Relaxed structures from a DFT study of C substituting for Si at the coincidence interface of tetragonal MoSi2(110) with Ti-terminated TiN(111)

They can include metastable forms and reference structures, such as a clean host or a free molecule. Learned potentials proposed many of the starting structures, and made any amorphous part.

A periodic cell (CMo24N27Si47Ti36), relaxed in r2SCAN with the first 30 atoms held:
135
Lattice="9.0347 0 0 4.4959 7.8367 0 1.122 0.6498 23.1592" pbc="T T T"
N 4.575 0.824 18.735
N 7.619 0.826 18.731
N 10.599 6.022 18.735
N 1.582 0.815 18.808
N 3.077 3.427 18.798
N 6.093 3.426 18.796
N 9.101 3.43 18.808
N 4.576 6.045 18.796
N 7.597 6.046 18.795
Ti 10.593 7.781 19.708
Ti 4.598 2.538 19.904
Ti 7.581 2.529 19.942
Ti 9.111 5.201 19.949
Ti 12.098 5.189 19.904
Ti 7.618 7.779 19.949
Ti 13.574 7.781 19.942
Ti 10.602 2.553 20.034
Ti 6.102 5.18 20.008
Si 3.794 1.314 22.154
Si 8.425 1.292 22.162
Si 6.063 2.586 22.18
Si 10.635 5.101 22.154
Si 12.868 6.437 22.18
Si 8.304 6.455 22.191
Mo 10.596 7.782 22.228
Mo 3.839 3.869 22.322
Mo 8.341 3.868 22.303
Mo 6.079 7.775 22.303
Si 10.629 2.568 22.502
Si 6.068 5.16 22.481
Mo 3.845 1.225 1.34
Mo 10.604 5.153 1.34
Si 8.358 6.461 1.303
Si 10.591 7.754 1.299
Mo 8.345 1.221 1.381
Si 6.102 2.536 1.351
Si 1.607 2.55 1.421
Si 3.816 3.83 1.413
Si 8.348 3.843 1.354
Mo 6.107 5.158 1.381
Si 3.831 6.457 1.351
Si 6.083 7.756 1.353
Si 2.734 0.555 3.623
Si 7.234 0.553 3.63
Si 4.96 1.845 3.621
Si 9.473 1.848 3.637
Mo 2.712 3.165 3.633
Mo 7.226 3.163 3.625
Si 4.985 4.483 3.647
Si 9.49 4.485 3.624
Si 7.213 5.773 3.642
Si 11.719 5.775 3.622
Mo 4.956 7.084 3.624
Mo 9.472 7.083 3.615
Mo 3.839 1.18 5.893
Mo 8.357 1.187 5.876
Si 6.11 2.5 5.908
Si 10.63 2.498 5.892
Si 3.834 3.793 5.895
Si 8.335 3.79 5.903
Mo 6.098 5.093 5.894
Mo 10.605 5.099 5.883
Si 8.35 6.409 5.895
Si 12.881 6.409 5.913
Si 6.078 7.698 5.893
Si 10.58 7.701 5.879
Si 7.255 0.517 8.113
Si 9.475 1.768 8.107
Mo 2.723 3.133 8.139
Mo 4.932 7.014 8.101
Mo 9.462 7.031 8.145
Si 2.704 0.489 8.182
Si 4.958 1.809 8.185
Mo 7.23 3.109 8.177
Si 4.977 4.429 8.21
Si 9.48 4.438 8.164
Si 11.744 5.734 8.168
Si 7.185 5.749 8.261
Si 10.573 2.469 10.146
Si 10.635 7.678 10.2
Mo 3.807 1.157 10.402
Mo 8.428 1.159 10.372
Mo 10.615 5.102 10.378
Si 6.131 2.403 10.482
Si 8.412 3.741 10.506
Si 3.772 3.77 10.492
Mo 6.106 4.943 10.457
Si 8.309 6.424 10.47
Si 13.003 6.441 10.462
C 1.587 0.958 11.282
Ti 4.639 2.623 12.728
Ti 10.631 2.606 12.692
Ti 9.085 5.191 12.735
Ti 12.153 5.195 12.728
Ti 7.525 7.833 12.666
Ti 10.589 7.831 12.664
Ti 13.681 7.858 12.708
Ti 7.568 2.623 12.768
Ti 6.088 5.217 12.959
N 9.093 6.941 13.846
N 12.116 6.945 13.846
N 3.091 1.73 13.881
N 6.098 1.718 13.886
N 9.119 1.735 13.888
N 4.573 4.325 13.94
N 7.615 4.332 13.938
N 10.613 4.357 13.879
N 6.09 6.98 13.915
Ti 4.606 0.836 15.03
Ti 7.6 0.837 15.04
Ti 10.609 6.077 15.044
Ti 1.585 0.843 15.113
Ti 6.091 3.44 15.125
Ti 3.09 3.476 15.096
Ti 9.103 3.47 15.106
Ti 4.561 6.083 15.118
Ti 7.614 6.085 15.119
N 4.575 2.576 16.334
N 7.618 2.577 16.337
N 10.613 2.579 16.342
N 9.107 5.179 16.337
N 12.106 5.178 16.337
N 7.581 7.816 16.333
N 10.597 7.804 16.292
N 13.62 7.819 16.334
N 6.093 5.193 16.371
Ti 6.101 1.714 17.539
Ti 9.073 6.911 17.535
Ti 12.125 6.918 17.531
Ti 3.09 1.697 17.581
Ti 9.103 1.694 17.592
Ti 4.593 4.316 17.615
Ti 7.59 4.311 17.631
Ti 10.61 4.308 17.58
Ti 6.08 6.915 17.628

A periodic cell (CMo24N27Si47Ti36), relaxed in r2SCAN with the first 30 atoms held:
135
Lattice="9.0347 0 0 4.4959 7.8367 0 1.122 0.6498 23.1592" pbc="T T T"
N 4.575 0.824 18.735
N 7.619 0.826 18.731
N 10.599 6.022 18.735
N 1.582 0.815 18.808
N 3.077 3.427 18.798
N 6.093 3.426 18.796
N 9.101 3.43 18.808
N 4.576 6.045 18.796
N 7.597 6.046 18.795
Ti 10.593 7.781 19.708
Ti 4.598 2.538 19.904
Ti 7.581 2.529 19.942
Ti 9.111 5.201 19.949
Ti 12.098 5.189 19.904
Ti 7.618 7.779 19.949
Ti 13.574 7.781 19.942
Ti 10.602 2.553 20.034
Ti 6.102 5.18 20.008
Si 3.794 1.314 22.154
Si 8.425 1.292 22.162
Si 6.063 2.586 22.18
Si 10.635 5.101 22.154
Si 12.868 6.437 22.18
Si 8.304 6.455 22.191
Mo 10.596 7.782 22.228
Mo 3.839 3.869 22.322
Mo 8.341 3.868 22.303
Mo 6.079 7.775 22.303
Si 10.629 2.568 22.502
Si 6.068 5.16 22.481
Mo 3.842 1.267 1.339
Mo 10.603 5.196 1.339
Si 8.355 6.505 1.304
Si 10.588 7.797 1.301
Mo 8.341 1.263 1.383
Si 1.601 2.593 1.421
Si 6.099 2.579 1.353
Si 3.812 3.874 1.414
Si 8.347 3.886 1.352
Mo 6.104 5.2 1.379
Si 3.828 6.5 1.354
Si 6.079 7.798 1.354
Si 2.727 0.637 3.624
Si 7.227 0.637 3.636
Si 4.955 1.928 3.622
Si 9.463 1.931 3.644
Mo 2.704 3.25 3.631
Mo 7.222 3.249 3.624
Si 4.978 4.569 3.646
Si 9.488 4.573 3.622
Si 7.21 5.862 3.642
Si 11.715 5.861 3.625
Mo 4.95 7.169 3.628
Mo 9.467 7.168 3.613
Mo 3.832 1.314 5.879
Mo 8.341 1.302 5.894
Si 6.1 2.623 5.903
Si 10.62 2.62 5.892
Si 3.823 3.919 5.887
Si 8.334 3.921 5.877
Mo 6.083 5.228 5.889
Mo 10.606 5.22 5.879
Si 8.354 6.541 5.922
Si 12.864 6.537 5.925
Si 6.064 7.823 5.903
Si 10.58 7.827 5.89
Si 4.964 1.931 8.141
Si 9.44 1.95 8.108
Mo 2.713 3.285 8.121
Mo 7.218 3.311 8.143
Mo 9.436 7.178 8.106
Si 7.203 0.645 8.219
Si 2.717 0.671 8.185
Si 4.946 4.621 8.179
Si 9.476 4.597 8.159
Si 7.213 5.911 8.209
Si 11.686 5.915 8.216
Mo 4.952 7.198 8.189
Si 10.572 2.629 10.165
Si 6.008 2.869 10.23
Mo 3.885 1.361 10.373
Mo 8.318 1.36 10.365
Mo 10.596 5.148 10.395
Mo 6.083 5.326 10.431
Si 3.764 3.906 10.495
Si 8.368 3.893 10.492
Si 8.507 6.622 10.456
Si 12.752 6.621 10.452
Si 6.049 7.972 10.517
C 6.124 1.443 11.302
Ti 10.625 2.523 12.641
Ti 10.601 7.763 12.551
Ti 4.648 2.52 12.73
Ti 7.537 2.519 12.745
Ti 9.069 5.166 12.72
Ti 12.126 5.156 12.726
Ti 7.566 7.729 12.722
Ti 13.628 7.749 12.76
Ti 6.09 5.135 12.951
N 3.095 1.664 13.857
N 9.101 1.671 13.862
N 4.567 4.267 13.93
N 7.611 4.267 13.93
N 10.604 4.277 13.861
N 6.082 6.897 13.926
N 9.09 6.889 13.855
N 12.108 6.889 13.855
N 6.095 1.642 13.972
Ti 10.603 6.028 15.036
Ti 1.581 0.794 15.089
Ti 4.592 0.778 15.052
Ti 7.603 0.775 15.063
Ti 3.084 3.413 15.076
Ti 6.089 3.397 15.125
Ti 9.101 3.41 15.077
Ti 4.571 6.022 15.124
Ti 7.593 6.026 15.129
N 4.568 2.545 16.335
N 7.62 2.546 16.335
N 10.61 2.545 16.333
N 9.108 5.144 16.329
N 12.098 5.144 16.329
N 7.575 7.783 16.335
N 10.593 7.762 16.302
N 13.62 7.784 16.336
N 6.09 5.155 16.375
Ti 6.1 1.697 17.54
Ti 9.076 6.893 17.541
Ti 12.12 6.9 17.54
Ti 3.084 1.683 17.58
Ti 9.105 1.68 17.589
Ti 4.59 4.3 17.617
Ti 7.591 4.295 17.631
Ti 10.608 4.295 17.574
Ti 6.079 6.905 17.626

A periodic cell (CMo24N27Si47Ti36), relaxed in r2SCAN with the first 30 atoms held:
135
Lattice="9.0347 0 0 4.4959 7.8367 0 1.122 0.6498 23.1592" pbc="T T T"
N 4.575 0.824 18.735
N 7.619 0.826 18.731
N 10.599 6.022 18.735
N 1.582 0.815 18.808
N 3.077 3.427 18.798
N 6.093 3.426 18.796
N 9.101 3.43 18.808
N 4.576 6.045 18.796
N 7.597 6.046 18.795
Ti 10.593 7.781 19.708
Ti 4.598 2.538 19.904
Ti 7.581 2.529 19.942
Ti 9.111 5.201 19.949
Ti 12.098 5.189 19.904
Ti 7.618 7.779 19.949
Ti 13.574 7.781 19.942
Ti 10.602 2.553 20.034
Ti 6.102 5.18 20.008
Si 3.794 1.314 22.154
Si 8.425 1.292 22.162
Si 6.063 2.586 22.18
Si 10.635 5.101 22.154
Si 12.868 6.437 22.18
Si 8.304 6.455 22.191
Mo 10.596 7.782 22.228
Mo 3.839 3.869 22.322
Mo 8.341 3.868 22.303
Mo 6.079 7.775 22.303
Si 10.629 2.568 22.502
Si 6.068 5.16 22.481
Mo 3.858 1.257 1.339
Si 8.361 3.876 1.35
Mo 10.618 5.185 1.34
Si 8.37 6.493 1.305
Si 10.603 7.786 1.295
Mo 8.357 1.253 1.383
Si 1.619 2.583 1.417
Si 6.115 2.569 1.353
Si 3.829 3.863 1.413
Mo 6.12 5.19 1.378
Si 3.844 6.489 1.353
Si 6.095 7.788 1.35
Si 2.76 0.618 3.623
Si 7.257 0.616 3.629
Si 4.986 1.908 3.621
Si 9.497 1.913 3.632
Mo 2.736 3.23 3.632
Mo 7.251 3.229 3.627
Si 5.011 4.547 3.644
Si 9.517 4.55 3.623
Si 7.236 5.836 3.641
Si 11.744 5.838 3.62
Mo 4.982 7.146 3.627
Mo 9.497 7.146 3.608
Mo 3.89 1.263 5.882
Mo 8.39 1.272 5.87
Si 6.144 2.595 5.913
Si 10.673 2.593 5.887
Si 3.879 3.891 5.887
Si 8.372 3.887 5.896
Mo 6.129 5.195 5.907
Mo 10.64 5.208 5.881
Si 8.392 6.505 5.884
Si 12.916 6.501 5.913
Si 6.111 7.791 5.896
Si 10.619 7.795 5.874
Mo 2.739 3.231 8.05
Si 7.286 0.632 8.107
Si 9.5 1.914 8.063
Si 2.772 0.64 8.165
Si 4.995 1.975 8.192
Mo 7.288 3.236 8.175
Si 9.543 4.549 8.166
Si 11.806 5.813 8.192
Si 7.263 5.851 8.201
Mo 5.006 7.174 8.175
Mo 9.514 7.155 8.156
Si 5.011 4.547 8.318
Si 10.657 2.584 10.111
Si 10.676 7.828 10.212
Mo 8.388 1.27 10.359
Mo 3.853 1.372 10.411
Mo 10.715 5.123 10.411
Mo 6.272 5.277 10.433
Si 6.135 2.651 10.477
Si 8.446 3.815 10.509
Si 8.467 6.549 10.478
Si 12.96 6.466 10.477
Si 6.086 7.891 10.509
C 2.975 3.368 11.295
Ti 10.579 2.54 12.683
Ti 4.506 2.595 12.687
Ti 12.1 5.081 12.688
Ti 9.029 5.176 12.72
Ti 7.555 7.72 12.721
Ti 10.549 7.755 12.67
Ti 7.579 2.564 12.775
Ti 13.603 7.763 12.775
Ti 6.058 5.155 12.958
N 3.048 1.667 13.882
N 6.069 1.681 13.851
N 9.077 1.67 13.89
N 4.534 4.271 13.919
N 7.584 4.281 13.938
N 10.57 4.279 13.882
N 6.06 6.913 13.938
N 9.069 6.898 13.882
N 12.085 6.891 13.852
Ti 4.587 0.805 15.034
Ti 10.587 6.041 15.034
Ti 1.548 0.794 15.108
Ti 7.576 0.801 15.06
Ti 3.061 3.419 15.101
Ti 6.061 3.398 15.122
Ti 9.067 3.413 15.107
Ti 4.537 6.03 15.122
Ti 7.589 6.041 15.12
N 4.556 2.549 16.334
N 10.594 2.549 16.343
N 7.6 2.551 16.34
N 12.086 5.147 16.333
N 9.093 5.151 16.335
N 7.565 7.788 16.335
N 10.574 7.77 16.293
N 13.603 7.787 16.34
N 6.075 5.164 16.373
Ti 6.093 1.702 17.532
Ti 9.069 6.898 17.54
Ti 12.115 6.903 17.531
Ti 3.081 1.683 17.581
Ti 9.1 1.683 17.594
Ti 4.585 4.301 17.616
Ti 7.581 4.296 17.629
Ti 10.601 4.299 17.581
Ti 6.071 6.902 17.629

A periodic cell (CMo24N27Si47Ti36), relaxed in r2SCAN with the first 30 atoms held:
135
Lattice="9.0347 0 0 4.4959 7.8367 0 1.122 0.6498 23.1592" pbc="T T T"
N 4.575 0.824 18.735
N 7.619 0.826 18.731
N 10.599 6.022 18.735
N 1.582 0.815 18.808
N 3.077 3.427 18.798
N 6.093 3.426 18.796
N 9.101 3.43 18.808
N 4.576 6.045 18.796
N 7.597 6.046 18.795
Ti 10.593 7.781 19.708
Ti 4.598 2.538 19.904
Ti 7.581 2.529 19.942
Ti 9.111 5.201 19.949
Ti 12.098 5.189 19.904
Ti 7.618 7.779 19.949
Ti 13.574 7.781 19.942
Ti 10.602 2.553 20.034
Ti 6.102 5.18 20.008
Si 3.794 1.314 22.154
Si 8.425 1.292 22.162
Si 6.063 2.586 22.18
Si 10.635 5.101 22.154
Si 12.868 6.437 22.18
Si 8.304 6.455 22.191
Mo 10.596 7.782 22.228
Mo 3.839 3.869 22.322
Mo 8.341 3.868 22.303
Mo 6.079 7.775 22.303
Si 10.629 2.568 22.502
Si 6.068 5.16 22.481
Mo 3.858 1.243 1.34
Mo 10.617 5.172 1.339
Si 8.37 6.479 1.304
Si 6.095 7.775 1.348
Si 10.603 7.772 1.295
Mo 8.357 1.239 1.382
Si 1.619 2.569 1.42
Si 6.114 2.555 1.353
Si 3.828 3.848 1.413
Si 8.361 3.861 1.35
Mo 6.119 5.176 1.378
Si 3.843 6.476 1.354
Si 2.756 0.59 3.622
Si 7.258 0.589 3.63
Si 4.984 1.881 3.62
Si 9.496 1.884 3.635
Mo 2.733 3.202 3.633
Mo 7.25 3.2 3.624
Si 5.007 4.517 3.646
Si 9.515 4.521 3.622
Si 7.235 5.808 3.639
Si 11.742 5.809 3.62
Mo 4.98 7.119 3.623
Mo 9.496 7.116 3.612
Mo 3.882 1.239 5.88
Mo 8.389 1.24 5.874
Si 6.147 2.556 5.903
Si 10.668 2.551 5.888
Si 3.874 3.848 5.904
Si 8.373 3.844 5.906
Mo 6.134 5.145 5.892
Mo 10.65 5.154 5.89
Si 8.388 6.463 5.879
Si 12.916 6.458 5.891
Si 6.109 7.75 5.912
Si 10.617 7.756 5.878
Si 7.321 0.561 8.104
Si 9.511 1.866 8.107
Mo 2.766 3.194 8.142
Mo 5.035 7.119 8.097
Mo 9.498 7.099 8.128
Si 2.757 0.569 8.166
Si 5.006 1.891 8.157
Mo 7.279 3.181 8.181
Si 9.536 4.505 8.189
Si 7.251 5.79 8.202
Si 11.8 5.803 8.171
Si 5.004 4.536 8.272
Si 10.637 7.82 10.14
Si 10.646 2.508 10.184
Mo 3.879 1.222 10.371
Mo 8.352 1.153 10.373
Mo 10.675 5.193 10.402
Si 6.146 2.501 10.482
Si 8.439 3.779 10.508
Si 3.829 3.857 10.501
Mo 6.219 5.091 10.454
Si 8.403 6.481 10.463
Si 6.029 7.721 10.475
C 11.933 7.006 11.219
Ti 10.599 2.569 12.64
Ti 4.597 2.596 12.746
Ti 9.048 5.16 12.721
Ti 12.127 5.261 12.662
Ti 7.554 7.742 12.726
Ti 13.53 7.729 12.698
Ti 10.58 7.77 12.708
Ti 7.581 2.6 12.768
Ti 6.055 5.19 12.963
N 3.064 1.693 13.858
N 6.078 1.704 13.88
N 9.092 1.677 13.863
N 4.543 4.299 13.933
N 7.589 4.305 13.935
N 10.601 4.312 13.857
N 6.058 6.942 13.929
N 9.058 6.905 13.88
N 12.08 6.923 13.962
Ti 4.574 0.829 15.047
Ti 1.56 0.821 15.076
Ti 7.577 0.844 15.067
Ti 3.065 3.441 15.07
Ti 6.083 3.419 15.139
Ti 9.082 3.436 15.088
Ti 7.593 6.045 15.137
Ti 10.565 6.038 15.052
Ti 4.539 6.056 15.114
N 4.557 2.562 16.33
N 7.611 2.565 16.344
N 10.602 2.561 16.33
N 9.095 5.156 16.342
N 12.09 5.155 16.333
N 7.564 7.801 16.33
N 10.58 7.786 16.302
N 13.61 7.803 16.335
N 6.075 5.18 16.379
Ti 6.092 1.707 17.544
Ti 9.069 6.906 17.543
Ti 12.116 6.909 17.54
Ti 3.08 1.691 17.578
Ti 9.1 1.688 17.586
Ti 4.587 4.305 17.618
Ti 7.587 4.3 17.627
Ti 10.602 4.302 17.577
Ti 6.075 6.91 17.633

A periodic cell (CMo24N27Si47Ti36), relaxed in r2SCAN with the first 30 atoms held:
135
Lattice="9.0347 0 0 4.4959 7.8367 0 1.122 0.6498 23.1592" pbc="T T T"
N 4.575 0.824 18.735
N 7.619 0.826 18.731
N 10.599 6.022 18.735
N 1.582 0.815 18.808
N 3.077 3.427 18.798
N 6.093 3.426 18.796
N 9.101 3.43 18.808
N 4.576 6.045 18.796
N 7.597 6.046 18.795
Ti 10.593 7.781 19.708
Ti 4.598 2.538 19.904
Ti 7.581 2.529 19.942
Ti 9.111 5.201 19.949
Ti 12.098 5.189 19.904
Ti 7.618 7.779 19.949
Ti 13.574 7.781 19.942
Ti 10.602 2.553 20.034
Ti 6.102 5.18 20.008
Si 3.794 1.314 22.154
Si 8.425 1.292 22.162
Si 6.063 2.586 22.18
Si 10.635 5.101 22.154
Si 12.868 6.437 22.18
Si 8.304 6.455 22.191
Mo 10.596 7.782 22.228
Mo 3.839 3.869 22.322
Mo 8.341 3.868 22.303
Mo 6.079 7.775 22.303
Si 10.629 2.568 22.502
Si 6.068 5.16 22.481
Mo 3.838 1.244 1.339
Mo 10.597 5.175 1.339
Si 8.35 6.482 1.302
Si 10.583 7.775 1.295
Mo 8.338 1.242 1.381
Si 1.6 2.572 1.419
Si 6.095 2.558 1.351
Si 3.808 3.852 1.412
Si 8.341 3.864 1.35
Mo 6.099 5.179 1.38
Si 3.824 6.478 1.351
Si 6.075 7.777 1.351
Si 2.718 0.596 3.623
Si 7.219 0.595 3.625
Si 4.943 1.886 3.619
Si 9.459 1.892 3.63
Mo 2.696 3.208 3.627
Mo 7.21 3.206 3.626
Si 4.971 4.525 3.649
Si 9.476 4.526 3.623
Si 7.196 5.814 3.638
Si 11.703 5.815 3.619
Mo 4.941 7.124 3.626
Mo 9.456 7.123 3.612
Mo 8.344 1.246 5.866
Mo 3.812 1.258 5.881
Si 6.087 2.564 5.897
Si 10.61 2.559 5.884
Si 3.811 3.854 5.894
Si 8.316 3.856 5.909
Mo 10.594 5.146 5.881
Mo 6.073 5.164 5.908
Si 8.326 6.469 5.878
Si 12.86 6.47 5.897
Si 6.055 7.76 5.909
Si 10.554 7.759 5.876
Si 7.242 0.608 8.053
Si 9.45 1.887 8.1
Mo 9.463 7.128 8.053
Si 2.709 0.548 8.19
Si 4.934 1.882 8.165
Mo 2.69 3.205 8.156
Mo 7.196 3.186 8.172
Si 4.941 4.509 8.211
Si 9.43 4.544 8.19
Si 11.693 5.81 8.166
Mo 4.916 7.123 8.172
Si 7.191 5.812 8.304
Si 10.61 7.793 10.108
Si 10.564 2.534 10.193
Mo 3.863 1.146 10.409
Mo 8.335 1.242 10.352
Mo 5.96 5.099 10.431
Mo 10.522 5.248 10.409
Si 6.104 2.508 10.483
Si 3.732 3.809 10.506
Si 8.321 3.852 10.505
Si 12.818 6.514 10.483
Si 6.053 7.769 10.504
C 9.244 7.001 11.211
Ti 10.629 2.568 12.647
Ti 4.606 2.599 12.729
Ti 12.153 5.166 12.73
Ti 9.075 5.259 12.675
Ti 7.649 7.718 12.673
Ti 10.585 7.776 12.71
Ti 7.592 2.588 12.778
Ti 13.63 7.763 12.778
Ti 6.115 5.188 12.954
N 3.095 1.681 13.861
N 6.102 1.706 13.884
N 9.122 1.696 13.871
N 4.588 4.303 13.931
N 7.629 4.303 13.929
N 10.606 4.312 13.861
N 6.101 6.941 13.929
N 12.124 6.909 13.885
N 9.107 6.92 13.958
Ti 1.593 0.82 15.082
Ti 4.607 0.846 15.054
Ti 7.608 0.819 15.058
Ti 3.097 3.439 15.079
Ti 6.089 3.418 15.134
Ti 9.112 3.438 15.081
Ti 4.568 6.045 15.134
Ti 10.633 6.039 15.054
Ti 7.617 6.057 15.118
N 4.573 2.564 16.34
N 7.625 2.563 16.334
N 10.615 2.561 16.332
N 9.111 5.157 16.336
N 12.107 5.155 16.34
N 7.579 7.801 16.336
N 10.602 7.786 16.305
N 13.625 7.803 16.334
N 6.101 5.179 16.377
Ti 6.106 1.707 17.544
Ti 9.078 6.903 17.541
Ti 12.126 6.911 17.543
Ti 3.089 1.691 17.576
Ti 9.108 1.687 17.591
Ti 4.592 4.305 17.611
Ti 7.592 4.3 17.634
Ti 10.612 4.302 17.576
Ti 6.081 6.91 17.634

A periodic cell (CMo24N27Si47Ti36), relaxed in r2SCAN with the first 30 atoms held:
135
Lattice="9.0347 0 0 4.4959 7.8367 0 1.122 0.6498 23.1592" pbc="T T T"
N 4.575 0.824 18.735
N 7.619 0.826 18.731
N 10.599 6.022 18.735
N 1.582 0.815 18.808
N 3.077 3.427 18.798
N 6.093 3.426 18.796
N 9.101 3.43 18.808
N 4.576 6.045 18.796
N 7.597 6.046 18.795
Ti 10.593 7.781 19.708
Ti 4.598 2.538 19.904
Ti 7.581 2.529 19.942
Ti 9.111 5.201 19.949
Ti 12.098 5.189 19.904
Ti 7.618 7.779 19.949
Ti 13.574 7.781 19.942
Ti 10.602 2.553 20.034
Ti 6.102 5.18 20.008
Si 3.794 1.314 22.154
Si 8.425 1.292 22.162
Si 6.063 2.586 22.18
Si 10.635 5.101 22.154
Si 12.868 6.437 22.18
Si 8.304 6.455 22.191
Mo 10.596 7.782 22.228
Mo 3.839 3.869 22.322
Mo 8.341 3.868 22.303
Mo 6.079 7.775 22.303
Si 10.629 2.568 22.502
Si 6.068 5.16 22.481
Si 8.358 6.486 1.308
Si 10.59 7.779 1.302
Mo 3.845 1.248 1.353
Mo 8.345 1.246 1.393
Si 1.606 2.575 1.426
Si 6.103 2.561 1.358
Si 3.813 3.854 1.419
Si 8.347 3.867 1.357
Mo 6.104 5.181 1.39
Mo 10.603 5.178 1.354
Si 3.831 6.483 1.358
Si 6.08 7.78 1.357
Si 2.73 0.604 3.636
Si 7.237 0.604 3.649
Si 4.957 1.893 3.631
Mo 7.225 3.212 3.646
Si 9.49 4.532 3.636
Si 7.208 5.821 3.649
Si 11.716 5.822 3.631
Mo 4.954 7.132 3.646
Mo 9.47 7.131 3.637
Si 9.47 1.898 3.654
Mo 2.707 3.213 3.653
Si 4.982 4.531 3.656
Mo 3.836 1.264 5.914
Mo 8.361 1.255 5.915
Si 6.109 2.571 5.919
Si 10.626 2.567 5.937
Si 3.83 3.864 5.905
Si 8.335 3.858 5.924
Mo 6.086 5.17 5.921
Mo 10.613 5.163 5.914
Si 8.348 6.48 5.896
Si 12.878 6.484 5.919
Si 6.067 7.774 5.924
Si 10.58 7.773 5.895
Si 7.251 0.612 8.125
Mo 9.45 7.119 8.147
Si 2.71 0.591 8.187
Si 4.962 1.903 8.184
Si 9.478 1.902 8.235
Mo 7.215 3.221 8.196
Si 4.971 4.525 8.244
Si 9.468 4.521 8.187
Si 7.207 5.819 8.234
Si 11.727 5.821 8.184
Mo 4.957 7.12 8.196
Mo 2.68 3.198 8.259
Si 10.616 7.793 10.203
C 2.014 2.812 10.261
Mo 8.267 1.201 10.373
Mo 3.818 1.287 10.373
Mo 10.624 5.136 10.373
Si 6.12 2.538 10.504
Si 8.46 3.744 10.515
Mo 6.117 5.187 10.458
Si 8.395 6.508 10.487
Si 12.855 6.51 10.504
Si 6.03 7.938 10.515
Si 3.815 3.855 10.554
Ti 10.646 2.579 12.344
Ti 4.608 2.588 12.747
Ti 9.067 5.167 12.711
Ti 12.145 5.174 12.747
Ti 7.566 7.758 12.711
Ti 10.578 7.773 12.666
Ti 7.602 2.574 12.759
Ti 13.622 7.779 12.759
Ti 6.09 5.174 12.965
N 3.077 1.692 13.831
N 9.122 1.697 13.839
N 10.606 4.292 13.831
N 6.099 1.69 13.876
N 4.569 4.292 13.943
N 7.617 4.292 13.931
N 6.086 6.936 13.931
N 9.088 6.909 13.871
N 12.107 6.914 13.876
Ti 4.606 0.81 15.036
Ti 7.585 0.807 15.049
Ti 10.601 6.057 15.036
Ti 1.581 0.835 15.066
Ti 3.067 3.423 15.056
Ti 6.088 3.414 15.133
Ti 9.119 3.421 15.066
Ti 4.564 6.046 15.133
Ti 7.614 6.056 15.125
N 4.567 2.559 16.326
N 7.622 2.559 16.327
N 10.611 2.559 16.326
N 9.108 5.154 16.326
N 12.099 5.153 16.326
N 7.575 7.8 16.326
N 10.592 7.781 16.293
N 13.621 7.803 16.327
N 6.091 5.174 16.375
Ti 6.102 1.704 17.539
Ti 9.077 6.903 17.539
Ti 12.122 6.909 17.538
Ti 3.087 1.688 17.566
Ti 9.105 1.686 17.576
Ti 4.59 4.304 17.615
Ti 7.591 4.3 17.628
Ti 10.608 4.302 17.566
Ti 6.08 6.91 17.628
